Relaxed surfaces of Pb6S5 (C2/m)

Miller indices refer to the conventional cell with roughly a = 7.2 Å, b = 12.5 Å, c = 7.3 Å, beta = 109.4°. A slab's termination, or an adsorbate's site, needn't be the most stable one. Unless it was free, the lattice is the bulk crystal's, which may come from another functional.

A (10-1) slab with C added as an adsorbate (1 C, 18 Pb and 15 S atoms), relaxed in RPBE with the first 22 atoms held:
34
Lattice="8.5127 0 0 0 12.719 0 0 0 20.4942" pbc="T T F"
Pb 4.078 0 6.046
S 6.153 2.066 5.958
S 2.042 2.33 6.034
S 2.042 10.389 6.034
S 6.153 10.653 5.958
Pb 8.086 0 6.159
Pb 4.082 4.115 6.208
Pb 0.042 4.201 6.159
Pb 0.042 8.518 6.159
Pb 4.082 8.605 6.208
S 1.965 6.36 6.321
Pb 6.535 1.836 8.774
Pb 6.535 10.883 8.774
Pb 6.328 6.36 8.864
S 4.234 0 8.997
S 8.49 4.196 8.997
S 4.234 4.259 8.997
S 4.234 8.46 8.997
S 8.49 8.523 8.997
Pb 2.14 6.36 9.13
Pb 1.933 1.836 9.221
Pb 1.933 10.883 9.221
C 8.402 0 8.947
Pb 8.274 0 11.414
S 6.473 6.36 11.655
Pb 4.241 4.05 11.778
Pb 8.35 4.243 11.849
Pb 8.35 8.476 11.849
Pb 4.241 8.669 11.778
Pb 4.123 0 12.023
S 6.396 2.348 11.962
S 6.396 10.371 11.962
S 2.235 2.042 12.071
S 2.235 10.677 12.071

A (10-1) slab (18 Pb and 15 S atoms), relaxed in RPBE with the first 22 atoms held:
33
Lattice="8.5127 0 0 0 12.719 0 0 0 20.4942" pbc="T T F"
Pb 4.078 0 6.046
S 6.153 2.066 5.958
S 2.042 2.33 6.034
S 2.042 10.389 6.034
S 6.153 10.653 5.958
Pb 8.086 0 6.159
Pb 4.082 4.115 6.208
Pb 0.042 4.201 6.159
Pb 0.042 8.518 6.159
Pb 4.082 8.605 6.208
S 1.965 6.36 6.321
Pb 6.535 1.836 8.774
Pb 6.535 10.883 8.774
Pb 6.328 6.36 8.864
S 4.234 0 8.997
S 8.49 4.196 8.997
S 4.234 4.259 8.997
S 4.234 8.46 8.997
S 8.49 8.523 8.997
Pb 2.14 6.36 9.13
Pb 1.933 1.836 9.221
Pb 1.933 10.883 9.221
S 6.482 6.36 11.665
Pb 0.38 0 11.838
Pb 4.371 4.128 11.784
Pb 8.402 4.185 11.839
Pb 8.402 8.534 11.839
Pb 4.371 8.591 11.784
Pb 4.372 0 11.947
S 2.29 2.091 12.035
S 6.399 2.306 11.955
S 6.399 10.413 11.955
S 2.29 10.628 12.035

A (10-1) slab with O added as an adsorbate (1 O, 18 Pb and 15 S atoms), relaxed in RPBE with the first 22 atoms held:
34
Lattice="8.5127 0 0 0 12.719 0 0 0 20.4942" pbc="T T F"
Pb 4.078 0 6.046
S 6.153 2.066 5.958
S 2.042 2.33 6.034
S 2.042 10.389 6.034
S 6.153 10.653 5.958
Pb 8.086 0 6.159
Pb 4.082 4.115 6.208
Pb 0.042 4.201 6.159
Pb 0.042 8.518 6.159
Pb 4.082 8.605 6.208
S 1.965 6.36 6.321
Pb 6.535 1.836 8.774
Pb 6.535 10.883 8.774
Pb 6.328 6.36 8.864
S 4.234 0 8.997
S 8.49 4.196 8.997
S 4.234 4.259 8.997
S 4.234 8.46 8.997
S 8.49 8.523 8.997
Pb 2.14 6.36 9.13
Pb 1.933 1.836 9.221
Pb 1.933 10.883 9.221
O 1.45 6.36 11.585
S 6.332 6.36 11.59
S 6.33 2.077 11.839
Pb 4.47 4.005 11.808
Pb 4.47 8.714 11.808
S 6.33 10.642 11.839
Pb 0.365 0 11.898
Pb 0.189 4.515 11.88
Pb 0.189 8.204 11.88
Pb 4.506 0 12.026
S 2.149 2.193 11.978
S 2.149 10.526 11.978

A (10-1) slab (18 Pb and 15 S atoms), relaxed in RPBE with the first 22 atoms held:
33
Lattice="8.5127 0 0 0 12.719 0 0 0 20.4942" pbc="T T F"
Pb 4.078 0 6.046
S 6.153 2.066 5.958
S 2.042 2.33 6.034
S 2.042 10.389 6.034
S 6.153 10.653 5.958
Pb 8.086 0 6.159
Pb 4.082 4.115 6.208
Pb 0.042 4.201 6.159
Pb 0.042 8.518 6.159
Pb 4.082 8.605 6.208
S 1.965 6.36 6.321
Pb 6.535 1.836 8.774
Pb 6.535 10.883 8.774
Pb 6.328 6.36 8.864
S 4.234 0 8.997
S 8.49 4.196 8.997
S 4.234 4.259 8.997
S 4.234 8.46 8.997
S 8.49 8.523 8.997
Pb 2.14 6.36 9.13
Pb 1.933 1.836 9.221
Pb 1.933 10.883 9.221
S 6.4 6.36 11.601
Pb 4.422 4.021 11.79
Pb 0.089 4.421 11.796
Pb 0.089 8.298 11.796
Pb 4.422 8.698 11.79
Pb 0.379 0 11.904
S 6.378 2.109 11.851
S 6.378 10.61 11.851
Pb 4.562 0 11.994
S 2.156 2.22 11.983
S 2.156 10.499 11.983
